Relaxed point defects in LaYGe2 (Pmn21)

Each is one defect in a periodic cell, named by the atoms that it adds and removes. Nearby atoms may have rearranged, and its site needn't be the most stable one. Unless it was free, the lattice is the bulk crystal's, which may come from another functional.

One La vacancy (Ge24La11Y12), relaxed in PBEsol:
47
Lattice="0 8.2055 -5.8679 0 16.4111 0 11.9405 0 0" pbc="T T T"
La 0 7.635 -5.184
La 3.984 7.636 -5.167
La 7.957 7.636 -5.167
La 3.975 15.846 -5.172
La 7.966 15.846 -5.172
Ge 1.988 10.014 -5.053
Ge 9.952 10.014 -5.053
Ge 1.958 18.255 -5.098
Ge 9.983 18.255 -5.098
Ge 5.97 10.047 -5.047
Ge 5.97 18.243 -5.018
Ge 5.97 5.722 -3.748
Ge 1.987 5.754 -3.715
Ge 9.953 5.754 -3.715
Ge 5.97 13.942 -3.743
Ge 1.95 13.99 -3.719
Ge 9.99 13.99 -3.719
Y 0 11.714 -3.595
Y 3.958 11.755 -3.618
Y 7.982 11.755 -3.618
Y 0 19.991 -3.607
Y 3.965 19.959 -3.614
Y 7.975 19.959 -3.614
La 1.941 16.958 -2.323
La 9.999 16.958 -2.323
La 1.95 8.756 -2.17
La 5.97 8.776 -2.225
La 9.991 8.756 -2.17
La 5.97 16.969 -2.226
Ge 0 6.359 -2.134
Ge 3.963 6.37 -2.102
Ge 7.978 6.37 -2.102
Ge 0 14.528 -2.098
Ge 3.961 14.568 -2.119
Ge 7.98 14.568 -2.119
Ge 0 2.466 -0.792
Ge 3.953 2.452 -0.812
Ge 7.987 2.452 -0.812
Ge 0 10.713 -0.791
Ge 3.974 10.682 -0.791
Ge 7.966 10.682 -0.791
Y 5.97 4.641 -0.69
Y 1.971 4.675 -0.659
Y 9.969 4.675 -0.659
Y 1.988 12.872 -0.67
Y 5.97 12.866 -0.687
Y 9.952 12.872 -0.67

One Y vacancy (Ge24La12Y11), relaxed in PBEsol:
47
Lattice="0 8.2055 -5.8679 0 16.4111 0 11.9405 0 0" pbc="T T T"
La 0 7.617 -5.195
La 3.968 7.643 -5.175
La 7.973 7.643 -5.175
La 3.959 15.835 -5.177
La 7.981 15.835 -5.177
Ge 5.97 10.031 -5.054
Ge 1.992 10.101 -5.093
Ge 9.948 10.101 -5.093
La 0 15.851 -5.147
Ge 5.97 18.233 -5.028
Ge 1.994 18.252 -5.04
Ge 9.947 18.252 -5.04
Ge 5.97 13.952 -3.759
Ge 1.984 5.741 -3.719
Ge 9.956 5.741 -3.719
Ge 5.97 5.754 -3.728
Ge 1.979 13.899 -3.667
Ge 9.961 13.899 -3.667
Y 4.011 11.751 -3.627
Y 7.929 11.751 -3.627
Y 0 19.964 -3.584
Y 3.993 19.966 -3.624
Y 7.947 19.966 -3.624
La 1.963 8.827 -2.27
La 9.978 8.827 -2.27
La 5.97 8.767 -2.23
La 1.979 16.971 -2.24
La 5.97 16.972 -2.243
La 9.962 16.971 -2.24
Ge 0 6.387 -2.084
Ge 3.952 6.382 -2.11
Ge 7.988 6.382 -2.11
Ge 0 14.562 -2.135
Ge 3.97 14.579 -2.123
Ge 7.97 14.579 -2.123
Ge 0 2.427 -0.818
Ge 3.978 2.457 -0.818
Ge 7.962 2.457 -0.818
Ge 3.966 10.677 -0.807
Ge 7.975 10.677 -0.807
Y 1.985 4.64 -0.651
Y 9.955 4.64 -0.651
Y 5.97 4.658 -0.701
Ge 0 10.651 -0.698
Y 1.97 12.851 -0.703
Y 5.97 12.865 -0.684
Y 9.97 12.851 -0.703

One Ge vacancy (Ge23La12Y12), relaxed in PBEsol:
47
Lattice="0 8.2055 -5.8679 0 16.4111 0 11.9405 0 0" pbc="T T T"
La 3.976 7.643 -5.169
La 7.965 7.643 -5.169
La 0 7.654 -5.182
La 3.959 15.826 -5.16
La 7.982 15.826 -5.16
Ge 1.985 10.048 -5.052
Ge 5.97 10.041 -5.069
Ge 9.956 10.048 -5.052
La 0 15.814 -5.119
Ge 5.97 18.238 -5.059
Ge 1.978 18.247 -5.049
Ge 9.962 18.247 -5.049
Ge 5.97 13.929 -3.76
Ge 1.988 5.748 -3.737
Ge 5.97 5.731 -3.73
Ge 9.953 5.748 -3.737
Ge 1.986 13.95 -3.655
Ge 9.955 13.95 -3.655
Y 0 11.794 -3.615
Y 3.971 11.764 -3.63
Y 7.969 11.764 -3.63
Y 0 19.967 -3.623
Y 3.971 19.954 -3.624
Y 7.969 19.954 -3.624
La 1.971 8.773 -2.228
La 5.97 8.771 -2.248
La 9.97 8.773 -2.228
La 1.992 16.947 -2.228
La 9.948 16.947 -2.228
La 5.97 16.987 -2.249
Ge 0 6.38 -2.101
Ge 3.978 6.372 -2.116
Ge 7.962 6.372 -2.116
Ge 4.009 14.57 -2.137
Ge 7.931 14.57 -2.137
Ge 0 2.455 -0.813
Ge 3.965 2.458 -0.813
Ge 7.976 2.458 -0.813
Ge 0 10.741 -0.811
Ge 3.982 10.675 -0.795
Ge 7.958 10.675 -0.795
Y 5.97 4.644 -0.707
Y 1.99 4.667 -0.669
Y 9.951 4.667 -0.669
Y 2.055 12.884 -0.685
Y 5.97 12.862 -0.686
Y 9.886 12.884 -0.685
